Relaxed point defects in Bi2Te2Se (R-3m)

Each is one defect in a periodic cell, named by the atoms that it adds and removes. Nearby atoms may have rearranged, and its site needn't be the most stable one. Unless it was free, the lattice is the bulk crystal's, which may come from another functional.

One interstitial H atom (Bi20HSe10Te20, charge -1), loosely relaxed in r2SCAN+rVV10:
51
Lattice="10.7562 -3.726 0 -4.3025 2.484 -10.3118 0 14.9042 0" pbc="T T T"
Se 0.188 2.129 -10.29
Se 4.275 2.479 -10.291
Se -2.384 6.55 -10.297
Se 4.268 9.935 -10.296
Se -0.051 9.959 -10.291
Se -2.166 13.639 -10.302
Se 2.155 13.596 -10.279
Se 6.425 13.648 -10.273
H -1.193 4.272 -10.226
Bi -0.103 4.907 -8.616
Bi 4.247 4.956 -8.455
Bi 2.098 8.682 -8.455
Bi 6.422 8.699 -8.451
Bi -2.134 16.118 -8.461
Bi 2.184 1.174 -8.433
Bi 6.428 1.245 -8.423
Bi -2.225 8.765 -8.428
Bi -0.033 12.417 -8.424
Bi 4.292 12.408 -8.417
Te 2.08 3.691 -6.753
Te -0.096 7.429 -6.758
Te -2.148 3.72 -6.716
Te 6.375 3.734 -6.67
Te 4.239 7.439 -6.695
Te 2.106 11.168 -6.668
Te 6.443 11.168 -6.682
Te -0.022 14.904 -6.658
Te 4.364 -0.06 -6.624
Te -2.22 11.273 -6.63
Te 4.305 9.844 -3.653
Te 6.468 -1.254 -3.614
Te 8.487 2.538 -3.648
Te 2.108 6.2 -3.627
Te 6.406 6.213 -3.602
Te -0.025 9.94 -3.617
Te 8.603 9.944 -3.586
Te 0.003 2.512 -3.524
Te 4.229 2.476 -3.536
Te 2.175 13.693 -3.51
Bi 8.546 4.976 -1.851
Bi 2.12 8.692 -1.866
Bi 4.317 12.354 -1.853
Bi 8.59 -2.477 -1.821
Bi 6.422 1.229 -1.845
Bi -0.092 5.038 -1.844
Bi 4.229 4.993 -1.826
Bi 6.419 8.687 -1.834
Bi -0.019 12.424 -1.828
Bi 2.148 1.294 -1.64
Se 6.406 3.73 -0.009
Se 10.691 3.781 -0.003

Sb in place of one Te atom (Bi20SbSe10Te19, charge +1), relaxed in r2SCAN+rVV10:
50
Lattice="10.7562 -3.726 0 -4.3025 2.484 -10.3118 0 14.9042 0" pbc="T T T"
Se 4.214 2.525 -10.3
Se -0.022 9.924 -10.3
Se -4.295 9.975 -10.31
Se 4.339 9.986 -10.262
Se -4.239 17.322 -10.264
Se 2.065 13.597 -10.212
Bi 6.421 1.259 -8.561
Bi 4.276 4.945 -8.466
Bi 0.04 5.057 -8.55
Bi -2.162 8.675 -8.471
Bi 2.149 8.683 -8.503
Bi -2.144 16.167 -8.457
Bi 6.434 8.653 -8.399
Bi 0.002 12.367 -8.354
Bi 4.321 12.372 -8.383
Bi 2.159 1.212 -8.329
Te -2.167 3.844 -6.849
Te 6.419 3.699 -6.727
Te 2.083 3.752 -6.688
Te -0.004 7.461 -6.72
Te 4.285 7.457 -6.695
Te -2.192 11.136 -6.651
Te 6.483 11.188 -6.658
Te 4.323 0.011 -6.647
Te 2.163 11.153 -6.641
Te -0.03 14.888 -6.628
Sb 7.193 -1.125 -3.933
Te -0.667 2.624 -3.698
Te 4.303 2.455 -3.648
Te 8.654 2.676 -3.631
Te 2.121 6.148 -3.626
Te 6.449 6.22 -3.618
Te 0.025 9.949 -3.62
Te 4.35 9.905 -3.606
Te 2.235 13.62 -3.598
Te 8.604 9.922 -3.537
Bi 6.59 1.216 -2.043
Bi 4.3 4.926 -1.861
Bi 2.139 8.622 -1.887
Bi 0.014 12.422 -1.857
Bi 2.302 1.112 -1.77
Bi -0.101 5.031 -1.828
Bi 8.597 5.073 -1.822
Bi 6.435 8.638 -1.804
Bi 4.276 12.245 -1.739
Bi 8.461 -2.634 -1.621
Se 4.257 0.044 -0.117
Se 2.28 11.198 -0.065
Se 2.121 3.741 -0.035
Se 6.471 3.791 -0.012

Sb in place of one Te atom (Bi38SbSe19Te37, charge -1), relaxed in r2SCAN+rVV10:
95
Lattice="-4.3025 9.9361 -10.3118 -15.0586 3.726 0 -4.3025 12.4202 10.3118" pbc="T T T"
Bi -17.209 12.417 -8.461
Bi -12.931 12.415 -8.47
Bi -8.617 12.423 -8.474
Te -4.31 7.44 -6.716
Te -15.061 11.173 -6.721
Te -10.763 11.176 -6.733
Te -6.466 11.178 -6.721
Te -17.22 14.903 -6.72
Te -12.906 14.902 -6.733
Te -8.613 14.912 -6.744
Sb -4.299 9.942 -3.806
Te -10.755 6.213 -3.583
Te -6.45 6.206 -3.603
Te -17.213 9.931 -3.611
Te -12.909 9.945 -3.588
Te -8.612 9.949 -3.607
Te -15.053 13.674 -3.614
Te -10.764 13.669 -3.586
Te -6.468 13.67 -3.616
Te -17.202 17.397 -3.617
Te -12.907 17.394 -3.593
Te -8.599 17.393 -3.59
Bi -6.339 8.767 -1.985
Bi -17.3 12.483 -1.984
Bi -19.358 16.043 -1.986
Bi -15.063 16.148 -1.854
Bi -12.901 4.984 -1.836
Bi -8.586 4.99 -1.833
Bi -4.294 4.981 -1.844
Bi -15.055 8.72 -1.84
Bi -10.733 8.704 -1.839
Bi -12.921 12.427 -1.842
Bi -8.598 12.428 -1.848
Bi -6.436 16.14 -1.844
Bi -10.751 16.155 -1.845
Bi -17.21 19.863 -1.844
Bi -12.899 19.88 -1.843
Bi -8.593 19.876 -1.838
Se -10.768 3.722 -0.002
Se -6.455 3.723 -0.008
Se -2.154 3.724 -0.005
Se -12.916 7.449 0
Se -8.652 7.427 0.013
Se -4.306 7.444 -0.01
Se -15.028 11.157 0.012
Se -10.759 11.18 -0.008
Se -6.463 11.181 -0.014
Se -17.209 14.909 -0.016
Se -12.912 14.91 -0.007
Se -8.607 14.905 -0.009
Se -15.057 18.628 -0.007
Se -10.757 18.635 0.001
Se -19.362 18.674 0.011
Se -21.516 22.358 -0.003
Se -17.211 22.357 -0.002
Se -12.906 22.355 0.001
Se -8.612 22.354 0.001
Bi -15.058 6.206 1.848
Bi -10.746 6.229 1.827
Bi -6.475 6.214 1.808
Bi -17.224 9.94 1.81
Bi -12.941 9.941 1.822
Bi -8.621 9.919 1.81
Bi -4.322 9.927 1.802
Bi -15.084 13.645 1.802
Bi -10.771 13.647 1.836
Bi -6.459 13.644 1.805
Bi -17.238 17.372 1.804
Bi -12.926 17.374 1.838
Bi -8.612 17.38 1.839
Bi -19.375 21.076 1.816
Bi -15.078 21.106 1.837
Bi -10.764 21.11 1.843
Te -15.072 8.693 3.585
Te -10.752 8.697 3.581
Te -6.453 8.694 3.562
Te -17.223 12.419 3.562
Te -12.921 12.42 3.578
Te -8.602 12.411 3.565
Te -19.37 16.133 3.565
Te -15.079 16.131 3.567
Te -10.76 16.135 3.58
Te -6.464 16.129 3.578
Te -17.216 19.857 3.578
Te -12.917 19.866 3.583
Te -15.055 11.181 6.718
Te -10.755 11.179 6.723
Te -6.447 11.184 6.722
Te -17.206 14.911 6.728
Te -12.907 14.91 6.725
Te -8.601 14.908 6.721
Te -19.361 18.644 6.723
Bi -15.045 13.672 8.474
Bi -10.748 13.666 8.469
Bi -6.442 13.673 8.474

Sb in place of one Te atom (Bi38SbSe19Te37, atomic moments summing to 0.6 μB), relaxed in r2SCAN+rVV10:
95
Lattice="-4.3025 9.9361 -10.3118 -15.0586 3.726 0 -4.3025 12.4202 10.3118" pbc="T T T"
Bi -17.213 12.411 -8.479
Bi -12.927 12.419 -8.48
Bi -8.62 12.42 -8.473
Te -4.303 7.469 -6.714
Te -15.061 11.167 -6.743
Te -10.762 11.178 -6.738
Te -6.441 11.176 -6.725
Te -17.234 14.89 -6.712
Te -12.901 14.906 -6.741
Te -8.608 14.915 -6.748
Sb -4.29 9.945 -3.756
Te -10.748 6.213 -3.59
Te -6.453 6.192 -3.617
Te -17.202 9.92 -3.621
Te -12.903 9.946 -3.599
Te -8.622 9.956 -3.62
Te -15.036 13.673 -3.619
Te -10.753 13.676 -3.587
Te -6.465 13.686 -3.619
Te -17.187 17.409 -3.619
Te -12.909 17.396 -3.597
Te -8.599 17.398 -3.593
Bi -6.405 8.724 -2.003
Bi -17.243 12.456 -1.993
Bi -19.343 16.106 -1.994
Bi -10.755 8.703 -1.851
Bi -12.903 4.976 -1.849
Bi -8.598 4.962 -1.846
Bi -4.285 4.978 -1.841
Bi -15.047 8.709 -1.847
Bi -12.897 12.429 -1.844
Bi -8.589 12.437 -1.841
Bi -15.049 16.151 -1.843
Bi -10.747 16.164 -1.848
Bi -6.438 16.157 -1.846
Bi -17.199 19.883 -1.847
Bi -12.893 19.881 -1.847
Bi -8.596 19.879 -1.845
Se -10.753 3.725 -0.01
Se -6.439 3.719 -0.01
Se -2.151 3.725 -0.013
Se -8.626 7.44 -0.006
Se -4.307 7.442 -0.02
Se -12.908 7.456 -0.015
Se -15.046 11.172 -0.01
Se -10.754 11.19 -0.018
Se -6.464 11.181 -0.019
Se -17.205 14.908 -0.024
Se -12.909 14.912 -0.013
Se -8.606 14.922 -0.006
Se -19.359 18.641 -0.013
Se -15.052 18.626 -0.014
Se -10.752 18.639 0.001
Se -21.513 22.358 -0.007
Se -17.205 22.354 -0.009
Se -12.9 22.356 -0.004
Bi -15.062 6.216 1.833
Bi -10.734 6.236 1.835
Bi -6.448 6.22 1.807
Bi -17.221 9.946 1.802
Bi -12.936 9.944 1.814
Bi -8.599 9.941 1.812
Bi -4.311 9.929 1.792
Bi -10.772 13.647 1.838
Bi -6.45 13.642 1.803
Bi -15.082 13.651 1.801
Bi -17.229 17.366 1.802
Bi -12.921 17.379 1.834
Bi -8.611 17.375 1.849
Bi -19.369 21.075 1.814
Bi -15.076 21.106 1.831
Bi -10.763 21.113 1.831
Te -15.065 8.699 3.57
Te -10.754 8.708 3.571
Te -6.446 8.699 3.558
Te -17.221 12.421 3.556
Te -12.92 12.415 3.571
Te -8.597 12.416 3.564
Te -19.364 16.13 3.558
Te -15.071 16.134 3.562
Te -10.759 16.138 3.581
Te -6.455 16.129 3.573
Te -17.209 19.855 3.57
Te -12.908 19.873 3.575
Te -15.053 11.185 6.715
Te -10.749 11.181 6.718
Te -6.446 11.183 6.715
Te -17.206 14.909 6.719
Te -12.904 14.905 6.715
Te -8.597 14.911 6.718
Te -19.357 18.636 6.72
Bi -15.048 13.668 8.464
Bi -10.74 13.667 8.463
Bi -6.442 13.668 8.464
Se -19.359 16.15 10.304

Pb in place of one Bi atom (Bi37PbSe19Te38, charge -1), relaxed in r2SCAN+rVV10:
95
Lattice="-4.3025 9.9361 -10.3118 -15.0586 3.726 0 -4.3025 12.4202 10.3118" pbc="T T T"
Se -4.303 9.931 -10.306
Bi -17.222 12.412 -8.466
Bi -12.915 12.415 -8.466
Bi -8.617 12.428 -8.466
Te -4.307 7.443 -6.722
Te -15.064 11.17 -6.719
Te -10.757 11.177 -6.718
Te -6.46 11.179 -6.72
Te -17.219 14.899 -6.718
Te -12.921 14.89 -6.715
Te -8.609 14.909 -6.706
Te -10.752 6.217 -3.573
Te -6.45 6.219 -3.575
Te -17.206 9.948 -3.571
Te -12.909 9.944 -3.573
Te -8.598 9.943 -3.576
Te -4.3 9.942 -3.57
Te -15.061 13.67 -3.573
Te -10.769 13.676 -3.593
Te -6.447 13.666 -3.577
Te -17.206 17.39 -3.572
Te -12.907 17.402 -3.582
Te -8.597 17.393 -3.586
Bi -12.901 4.977 -1.833
Bi -8.588 4.977 -1.827
Bi -4.292 4.984 -1.821
Bi -15.054 8.703 -1.822
Bi -10.744 8.712 -1.83
Bi -6.437 8.706 -1.815
Bi -17.198 12.435 -1.816
Bi -12.889 12.438 -1.83
Bi -8.592 12.428 -1.826
Bi -10.757 16.147 -1.839
Bi -19.347 16.151 -1.819
Bi -15.052 16.151 -1.816
Bi -6.448 16.15 -1.835
Bi -17.194 19.874 -1.826
Bi -12.902 19.871 -1.835
Bi -8.603 19.876 -1.838
Se -10.76 3.724 0.007
Se -6.456 3.721 0.006
Se -2.154 3.723 0.009
Se -8.607 7.45 0.009
Se -4.306 7.4 -0.024
Se -12.908 7.451 0.008
Se -15.063 11.186 0.013
Se -10.759 11.181 0.003
Se -6.498 11.207 -0.029
Se -17.167 14.931 -0.019
Se -12.895 14.908 0.008
Se -8.606 14.912 0
Se -19.361 18.628 0.013
Se -15.044 18.636 0.012
Se -10.757 18.635 0.007
Se -21.513 22.357 0.007
Se -17.21 22.355 0.008
Se -12.902 22.365 0.01
Bi -15.072 6.206 1.844
Bi -12.912 9.93 1.844
Bi -10.755 13.649 1.839
Bi -12.927 17.371 1.843
Bi -8.619 17.373 1.843
Bi -19.371 21.103 1.848
Bi -15.071 21.108 1.843
Bi -10.77 21.106 1.846
Bi -10.766 6.203 1.85
Bi -6.467 6.238 1.883
Bi -8.584 9.91 1.879
Pb -4.308 9.933 1.858
Bi -17.217 9.961 1.88
Bi -15.09 13.634 1.879
Bi -6.437 13.641 1.874
Bi -17.25 17.365 1.877
Te -15.057 8.683 3.592
Te -10.768 8.692 3.594
Te -12.893 12.415 3.591
Te -8.6 12.409 3.601
Te -15.066 16.14 3.602
Te -10.759 16.134 3.594
Te -6.462 16.147 3.594
Te -19.363 16.21 3.649
Te -17.207 19.874 3.594
Te -12.915 19.867 3.59
Te -6.51 8.658 3.65
Te -17.155 12.386 3.65
Te -15.043 11.176 6.739
Te -10.755 11.18 6.736
Te -6.447 11.184 6.729
Te -17.205 14.907 6.734
Te -12.903 14.91 6.735
Te -8.601 14.895 6.721
Te -19.357 18.65 6.736
Bi -15.047 13.664 8.48
Bi -10.737 13.677 8.48
Bi -6.451 13.677 8.477

Pb in place of one Bi atom (Bi37PbSe19Te38, charge +1), relaxed in r2SCAN+rVV10:
95
Lattice="-4.3025 9.9361 -10.3118 -15.0586 3.726 0 -4.3025 12.4202 10.3118" pbc="T T T"
Se -4.306 9.927 -10.29
Bi -12.916 12.402 -8.454
Bi -17.216 12.412 -8.448
Bi -8.616 12.408 -8.447
Te -4.304 7.45 -6.702
Te -15.058 11.168 -6.707
Te -10.757 11.17 -6.699
Te -6.454 11.175 -6.703
Te -17.205 14.9 -6.705
Te -12.905 14.894 -6.707
Te -8.611 14.895 -6.706
Te -10.756 6.209 -3.568
Te -6.449 6.212 -3.571
Te -17.204 9.935 -3.575
Te -12.899 9.943 -3.567
Te -8.605 9.944 -3.575
Te -4.299 9.944 -3.583
Te -15.046 13.668 -3.581
Te -10.756 13.672 -3.571
Te -6.449 13.675 -3.565
Te -17.193 17.384 -3.564
Te -12.875 17.406 -3.589
Te -8.597 17.381 -3.555
Bi -12.898 4.972 -1.818
Bi -8.594 4.976 -1.82
Bi -4.293 4.985 -1.819
Bi -15.044 8.706 -1.825
Bi -10.742 8.698 -1.824
Bi -6.444 8.702 -1.83
Bi -17.203 12.42 -1.843
Bi -12.893 12.428 -1.821
Bi -8.588 12.421 -1.821
Bi -15.069 16.132 -1.815
Bi -10.751 16.143 -1.815
Bi -6.438 16.147 -1.803
Bi -19.36 16.153 -1.828
Bi -17.199 19.875 -1.812
Bi -12.901 19.875 -1.81
Bi -8.597 19.869 -1.807
Se -10.755 3.73 0.023
Se -6.455 3.746 0.028
Se -2.147 3.736 0.028
Se -12.901 7.448 0.02
Se -8.602 7.454 0.019
Se -4.298 7.47 0.002
Se -15.058 11.168 0.013
Se -10.744 11.17 0.022
Se -6.448 11.178 0.001
Se -17.199 14.907 -0.004
Se -12.909 14.887 0.033
Se -8.607 14.898 0.026
Se -19.36 18.624 0.029
Se -15.078 18.631 0.03
Se -10.765 18.624 0.03
Se -21.517 22.357 0.028
Se -17.211 22.356 0.023
Se -12.91 22.356 0.024
Bi -12.924 9.924 1.844
Bi -15.067 6.195 1.858
Bi -10.766 6.202 1.855
Bi -6.47 6.196 1.864
Bi -17.216 9.916 1.866
Bi -8.627 9.93 1.863
Pb -4.309 9.928 1.893
Bi -15.059 13.639 1.887
Bi -10.771 13.656 1.862
Bi -6.47 13.663 1.872
Bi -17.223 17.396 1.89
Bi -12.918 17.384 1.869
Bi -8.619 17.382 1.868
Bi -19.376 21.107 1.857
Bi -15.066 21.111 1.866
Bi -10.765 21.108 1.869
Te -15.06 8.685 3.599
Te -10.762 8.699 3.605
Te -6.482 8.683 3.628
Te -17.205 12.399 3.625
Te -12.913 12.406 3.61
Te -8.619 12.417 3.607
Te -15.066 16.131 3.619
Te -10.768 16.141 3.613
Te -6.461 16.141 3.611
Te -19.38 16.156 3.624
Te -17.216 19.873 3.613
Te -12.915 19.862 3.613
Te -8.602 14.907 6.747
Te -19.361 18.621 6.744
Te -15.063 11.18 6.754
Te -10.749 11.185 6.757
Te -6.45 11.186 6.765
Te -17.211 14.899 6.753
Te -12.906 14.903 6.751
Bi -15.045 13.665 8.501
Bi -10.743 13.673 8.496
Bi -6.447 13.677 8.501

Pb in place of one Bi atom (Bi37PbSe19Te38, atomic moments summing to 0.6 μB), relaxed in r2SCAN+rVV10:
95
Lattice="-4.3025 9.9361 -10.3118 -15.0586 3.726 0 -4.3025 12.4202 10.3118" pbc="T T T"
Se -4.304 9.932 -10.293
Bi -17.219 12.413 -8.454
Bi -12.916 12.408 -8.457
Bi -8.614 12.417 -8.45
Te -4.305 7.449 -6.707
Te -15.06 11.171 -6.709
Te -10.758 11.175 -6.704
Te -6.454 11.175 -6.706
Te -17.208 14.9 -6.707
Te -12.91 14.893 -6.71
Te -8.608 14.903 -6.703
Te -10.756 6.215 -3.566
Te -6.448 6.218 -3.57
Te -17.205 9.938 -3.57
Te -12.902 9.943 -3.564
Te -8.599 9.942 -3.571
Te -4.299 9.941 -3.573
Te -15.054 13.668 -3.568
Te -10.764 13.673 -3.574
Te -6.451 13.672 -3.57
Te -17.199 17.387 -3.566
Te -12.89 17.404 -3.579
Te -8.599 17.388 -3.564
Bi -12.899 4.976 -1.819
Bi -8.591 4.979 -1.82
Bi -4.292 4.986 -1.816
Bi -15.048 8.705 -1.818
Bi -10.741 8.705 -1.822
Bi -6.437 8.705 -1.816
Bi -17.203 12.422 -1.825
Bi -12.893 12.432 -1.818
Bi -8.589 12.424 -1.821
Bi -15.062 16.141 -1.811
Bi -10.75 16.145 -1.818
Bi -6.442 16.15 -1.816
Bi -19.358 16.152 -1.824
Bi -17.196 19.876 -1.817
Bi -12.9 19.877 -1.815
Bi -8.6 19.876 -1.816
Se -10.756 3.727 0.019
Se -6.453 3.736 0.023
Se -2.15 3.73 0.024
Se -4.299 7.438 -0.006
Se -12.904 7.451 0.019
Se -8.602 7.453 0.018
Se -15.061 11.178 0.019
Se -10.748 11.176 0.019
Se -6.468 11.192 -0.01
Se -17.188 14.915 -0.007
Se -12.904 14.897 0.027
Se -8.606 14.906 0.017
Se -19.358 18.627 0.022
Se -15.063 18.635 0.026
Se -10.762 18.63 0.024
Se -21.514 22.357 0.021
Se -17.21 22.356 0.019
Se -12.906 22.362 0.021
Bi -15.068 6.202 1.857
Bi -10.764 6.203 1.854
Bi -6.468 6.211 1.871
Bi -17.217 9.939 1.874
Bi -12.918 9.929 1.85
Bi -8.611 9.925 1.867
Pb -4.3 9.937 1.886
Bi -15.071 13.636 1.889
Bi -10.76 13.656 1.856
Bi -6.453 13.654 1.87
Bi -17.23 17.388 1.885
Bi -12.922 17.378 1.86
Bi -8.618 17.379 1.859
Bi -19.373 21.107 1.854
Bi -15.066 21.112 1.858
Bi -10.766 21.108 1.861
Te -15.058 8.686 3.6
Te -10.761 8.696 3.601
Te -6.497 8.672 3.635
Te -17.177 12.389 3.643
Te -12.898 12.414 3.607
Te -8.606 12.415 3.604
Te -15.064 16.135 3.615
Te -10.762 16.14 3.607
Te -6.46 16.144 3.604
Te -19.369 16.192 3.636
Te -17.21 19.879 3.605
Te -12.913 19.866 3.605
Te -15.054 11.18 6.749
Te -17.21 14.905 6.749
Te -12.905 14.91 6.746
Te -8.602 14.904 6.739
Te -19.356 18.637 6.746
Te -10.75 11.185 6.751
Te -6.452 11.185 6.751
Bi -15.046 13.667 8.493
Bi -10.741 13.677 8.49
Bi -6.448 13.679 8.493

One interstitial H atom (Bi20HSe10Te20, charge +1), loosely relaxed in r2SCAN+rVV10:
51
Lattice="10.7565 -3.7261 0 -4.3026 2.4841 -10.3111 0 14.9046 0" pbc="T T T"
Se 6.451 6.253 -10.293
Se 4.316 9.953 -10.3
Bi 2.154 1.247 -8.482
Bi 6.443 1.268 -8.485
Bi 4.308 4.938 -8.453
Bi -0.024 4.957 -8.456
Bi 6.454 8.61 -8.506
Bi -2.136 8.684 -8.473
Bi -0.01 12.436 -8.468
Bi 4.299 12.46 -8.473
Bi -2.13 16.168 -8.458
Bi 2.157 8.759 -8.417
Te 4.288 0.023 -6.7
Te -2.187 3.747 -6.7
Te 2.127 3.724 -6.707
Te 6.449 3.732 -6.699
Te -0.012 7.449 -6.705
Te 4.294 7.442 -6.713
Te -2.159 11.171 -6.71
Te 2.14 11.205 -6.685
Te 6.431 11.183 -6.696
Te -0.011 14.922 -6.702
H 6.451 12.542 -4.982
Te 6.493 -1.253 -3.645
Te 0.024 2.503 -3.632
Te 4.319 2.542 -3.617
Te 8.611 2.546 -3.608
Te 6.468 6.247 -3.63
Te 2.146 6.255 -3.634
Te 4.329 9.945 -3.617
Te 8.635 9.933 -3.632
Te 0.036 9.971 -3.633
Te 2.177 13.682 -3.625
Bi 2.171 1.273 -1.861
Bi -0.014 4.97 -1.875
Bi 4.267 5.047 -1.874
Bi 8.627 5.051 -1.874
Bi 2.159 8.729 -1.851
Bi 0.012 12.447 -1.854
Bi 8.657 -2.519 -1.848
Bi 6.445 1.471 -1.763
Bi 6.464 8.713 -1.845
Bi 4.277 12.412 -1.844
Se 6.457 3.706 -0.051
Se -0.007 0.02 -0.015
Se 4.302 0.016 -0.01
Se 8.595 0.018 -0.03
Se 2.149 3.746 -0.013
Se 4.309 7.468 -0.004
Se 2.167 11.195 -0.007
Se 6.468 11.191 -0.006

One interstitial Cu atom (Bi38CuSe19Te38, charge +1), loosely relaxed in r2SCAN+rVV10:
96
Lattice="-4.3026 9.9364 -10.3111 -15.0591 3.7261 0 -4.3026 12.4205 10.3111" pbc="T T T"
Se -19.357 13.664 -10.292
Bi -12.931 12.401 -8.453
Bi -17.22 12.418 -8.45
Bi -8.604 12.398 -8.446
Te -4.306 7.45 -6.707
Te -15.063 11.17 -6.703
Te -10.758 11.179 -6.703
Te -6.448 11.169 -6.706
Te -17.212 14.897 -6.703
Te -12.901 14.895 -6.73
Te -8.624 14.897 -6.729
Te -10.761 6.212 -3.579
Te -6.456 6.223 -3.578
Te -17.203 9.943 -3.576
Te -12.906 9.941 -3.583
Te -8.603 9.944 -3.579
Te -4.298 9.94 -3.576
Te -15.053 13.662 -3.579
Te -10.751 13.671 -3.566
Te -6.454 13.665 -3.582
Te -17.216 17.391 -3.57
Te -12.908 17.377 -3.569
Te -8.597 17.394 -3.577
Bi -12.901 4.977 -1.82
Bi -8.607 4.976 -1.844
Bi -4.292 4.993 -1.84
Bi -15.038 8.714 -1.821
Bi -10.752 8.697 -1.841
Bi -6.448 8.712 -1.832
Bi -17.201 12.422 -1.831
Bi -12.902 12.42 -1.839
Bi -8.591 12.423 -1.831
Bi -19.37 16.145 -1.829
Bi -15.064 16.145 -1.844
Bi -6.439 16.15 -1.841
Bi -10.736 16.164 -1.832
Bi -17.215 19.891 -1.837
Bi -12.922 19.858 -1.811
Bi -8.528 19.852 -1.784
Se -10.756 3.726 0.012
Se -6.453 3.734 0.02
Se -2.151 3.738 0.017
Se -12.907 7.454 0.013
Se -8.61 7.468 0.016
Se -4.302 7.482 0.028
Se -15.059 11.186 0.018
Se -10.743 11.165 0.019
Se -6.455 11.18 0.016
Se -17.233 14.894 0.027
Se -12.904 14.901 0.026
Se -8.583 14.898 0.023
Se -19.376 18.622 0.023
Se -15.074 18.623 0.018
Se -10.76 18.633 0.011
Se -12.908 22.346 0.008
Se -21.503 22.353 0.012
Se -17.205 22.352 0.014
Bi -6.468 6.131 1.765
Bi -8.644 9.912 1.826
Bi -4.308 9.921 1.849
Bi -10.823 13.682 1.769
Bi -6.467 13.681 1.834
Bi -17.174 17.405 1.785
Bi -15.061 6.204 1.862
Bi -10.772 6.197 1.853
Bi -17.221 9.938 1.868
Bi -12.926 9.927 1.856
Bi -15.082 13.654 1.864
Bi -12.904 17.397 1.871
Bi -8.615 17.386 1.862
Bi -19.361 21.104 1.866
Bi -15.057 21.127 1.864
Bi -10.759 21.108 1.853
Te -6.468 8.641 3.619
Te -15.065 8.692 3.607
Te -10.766 8.684 3.598
Te -17.216 12.414 3.615
Te -12.907 12.428 3.584
Te -8.638 12.427 3.612
Te -10.76 16.129 3.587
Te -6.458 16.15 3.603
Te -19.349 16.161 3.631
Te -15.07 16.156 3.591
Te -17.204 19.855 3.589
Te -12.903 19.878 3.609
Cu -6.462 11.149 4.258
Te -15.054 11.189 6.727
Te -10.76 11.178 6.736
Te -17.197 14.908 6.743
Te -12.9 14.913 6.736
Te -19.355 18.651 6.742
Te -6.433 11.195 6.845
Te -8.597 14.924 6.75
Bi -15.036 13.675 8.486
Bi -10.741 13.658 8.48
Bi -6.431 13.744 8.53

One interstitial F atom (Bi20FSe10Te20, charge +1), loosely relaxed in r2SCAN+rVV10:
51
Lattice="10.7565 -3.7261 0 -4.3026 2.4841 -10.3111 0 14.9046 0" pbc="T T T"
Se 0.044 2.439 -10.263
Se 6.447 6.208 -10.302
Se 0.018 9.999 -10.258
Se -2.103 13.648 -10.272
Se -3.626 17.005 -9.866
Bi 6.533 1.09 -8.501
Bi 0.04 4.926 -8.463
Bi 4.313 4.904 -8.507
Bi -2.125 8.638 -8.48
Bi 2.214 8.639 -8.467
Bi 6.505 8.627 -8.472
Bi 4.535 12.362 -8.456
Bi 2.206 1.21 -8.441
Bi 0.076 12.349 -8.414
Bi -1.871 16.001 -8.134
Te 6.463 3.609 -6.772
Te 4.382 -0.028 -6.676
Te 2.165 3.701 -6.703
Te 0.029 7.443 -6.717
Te 4.327 7.393 -6.705
Te -2.139 11.105 -6.698
Te 2.267 11.116 -6.747
Te -2.111 3.737 -6.622
Te 6.488 11.093 -6.615
Te 0.377 14.692 -6.315
Te 6.116 -1.07 -3.862
Te 2.044 13.742 -3.835
Te -0.02 2.527 -3.609
Te 8.606 2.51 -3.622
Te 4.236 2.579 -3.603
Te 2.127 6.244 -3.585
Te 6.452 6.211 -3.61
Te 4.293 9.935 -3.605
Te 0.021 9.998 -3.585
Te 8.584 9.959 -3.614
Bi 8.31 -2.307 -2.116
Bi 2.121 1.28 -1.881
Bi 6.398 1.291 -1.858
Bi 8.606 4.987 -1.855
Bi 6.452 8.707 -1.861
Bi 4.298 12.422 -1.868
Bi -0.031 4.995 -1.84
Bi 4.273 5.018 -1.835
Bi 2.155 8.731 -1.794
Bi 0.014 12.464 -1.842
F 9.577 -3.058 -0.506
Se 6.313 11.272 -0.125
Se 8.492 -0.001 -0.034
Se 2.154 3.665 -0.035
Se 6.459 3.691 -0.03
Se 8.669 7.489 -0.019
